Relaxed structures: Ba4SiGe

Films of Ba4SiGe were cut with (10-10) or (11-20) faces. Each has the bulk's composition, and bare surfaces. Indices refer to the conventional cell of the ordered crystal (R-3m). On the cubic axes of the simpler crystal in which Si and Ge aren't told apart, (10-10) is of the type {211} and (11-20) is of the type {110}. The in-plane lattice was held at the bulk's, and all atoms relaxed.

The (10-10) surface of Ba4SiGe (R-3m), 9.6 Å film, relaxed in r2SCAN:
36
Lattice="5.6747 0 0 0 27.6559 0 0 0 21.0138" pbc="T T F"
Ba 2.837 12.208 6.126
Ba 2.837 26.029 6.14
Ba 0 2.618 6.778
Ba 0 16.435 6.772
Ba 2.837 7.354 7.168
Ba 2.837 21.202 7.174
Ge 2.837 1.065 7.787
Si 2.837 14.883 7.786
Si 0 5.71 8.287
Ge 0 19.542 8.281
Ge 2.837 10.378 8.69
Si 2.837 24.211 8.708
Ba 0 12.667 8.983
Ba 0 26.473 8.995
Ba 2.837 4.047 9.333
Ba 2.837 17.854 9.32
Ba 0 8.764 9.793
Ba 0 22.601 9.803
Ba 2.837 0.455 11.22
Ba 2.837 14.274 11.21
Ba 0 5.171 11.681
Ba 0 19.02 11.694
Ba 2.837 10.401 12.018
Ba 2.837 24.208 12.03
Si 0 12.664 12.306
Ge 0 26.497 12.324
Si 2.837 3.508 12.726
Ge 2.837 17.333 12.733
Ge 0 8.154 13.227
Si 0 21.991 13.228
Ba 0 1.864 13.845
Ba 0 15.673 13.84
Ba 2.837 6.601 14.236
Ba 2.837 20.44 14.242
Ba 0 10.845 14.874
Ba 0 24.666 14.887

The (10-10) surface of Ba4SiGe (R-3m), 9.6 Å film, relaxed in PBEsol:
36
Lattice="5.5456 0 0 0 27.1529 0 0 0 21.0138" pbc="T T F"
Ba 2.773 12.036 6.13
Ba 2.773 25.595 6.149
Ba 0 2.629 6.845
Ba 0 16.181 6.845
Ba 2.773 7.307 7.246
Ba 2.773 20.916 7.254
Ge 2.773 1.067 7.826
Si 2.773 14.631 7.832
Si 0 5.674 8.341
Ge 0 19.256 8.333
Ge 2.773 10.3 8.735
Si 2.773 23.885 8.764
Ba 0 12.472 8.962
Ba 0 26.026 8.973
Ba 2.773 17.557 9.35
Ba 2.773 4.009 9.365
Ba 0 8.681 9.877
Ba 0 22.274 9.886
Ba 2.773 0.37 11.137
Ba 2.773 13.93 11.128
Ba 0 5.042 11.649
Ba 0 18.647 11.664
Ba 2.773 10.178 12.04
Ba 2.773 23.732 12.052
Si 0 12.319 12.25
Ge 0 25.904 12.279
Si 2.773 3.377 12.673
Ge 2.773 16.948 12.68
Ge 0 7.984 13.188
Si 0 21.573 13.181
Ba 0 1.744 13.767
Ba 0 15.288 13.76
Ba 2.773 6.422 14.169
Ba 2.773 20.023 14.169
Ba 0 10.609 14.864
Ba 0 24.168 14.884

The (11-20) surface of Ba4SiGe (R-3m), 13.9 Å film, relaxed in r2SCAN:
30
Lattice="9.7835 -0.0035 0 -3.2881 9.2626 0 0 0 24.1042" pbc="T T F"
Ba 8.05 1.219 6.423
Ba 4.966 3.393 6.433
Ba 1.53 5.866 6.433
Ba -1.554 8.041 6.423
Si 4.892 -0.002 6.64
Ge -1.644 4.631 6.621
Ge 0 0 9.101
Si 3.248 4.63 9.107
Ba 0.017 3.456 9.248
Ba 6.478 5.803 9.248
Ba 3.244 1.176 9.253
Ba 3.251 8.083 9.253
Si 4.892 -0.002 12.052
Ba 8.134 1.162 12.052
Ba 4.884 3.46 12.052
Ge -1.644 4.631 12.052
Ba 1.612 5.799 12.052
Ba -1.639 8.097 12.052
Ba 3.244 1.176 14.851
Ba 0.017 3.456 14.856
Ba 6.478 5.803 14.856
Ba 3.251 8.083 14.851
Ge 0 0 15.003
Si 3.248 4.63 14.997
Si 4.892 -0.002 17.465
Ge -1.644 4.631 17.483
Ba 8.05 1.219 17.682
Ba 4.966 3.393 17.672
Ba 1.53 5.866 17.672
Ba -1.554 8.041 17.682

The (11-20) surface of Ba4SiGe (R-3m), 13.9 Å film, relaxed in PBEsol:
30
Lattice="9.6006 0.0106 0 -3.2133 9.0518 0 0 0 24.1042" pbc="T T F"
Ba 7.9 1.19 6.526
Ba 4.868 3.327 6.545
Ba 1.519 5.735 6.545
Ba -1.512 7.872 6.526
Si 4.8 0.005 6.739
Ge -1.607 4.526 6.706
Ge 0 0 9.147
Si 3.194 4.531 9.16
Ba 3.182 1.158 9.327
Ba 0.031 3.38 9.313
Ba 6.356 5.683 9.313
Ba 3.206 7.905 9.327
Si 4.8 0.005 12.052
Ba 7.982 1.144 12.052
Ba 4.791 3.394 12.052
Ge -1.607 4.526 12.052
Ba 1.596 5.668 12.052
Ba -1.595 7.919 12.052
Ba 3.182 1.158 14.778
Ba 0.031 3.38 14.791
Ba 6.356 5.683 14.791
Ba 3.206 7.905 14.778
Si 3.194 4.531 14.944
Ge 0 0 14.957
Si 4.8 0.005 17.365
Ge -1.607 4.526 17.398
Ba 7.9 1.19 17.578
Ba 4.868 3.327 17.559
Ba 1.519 5.735 17.559
Ba -1.512 7.872 17.578
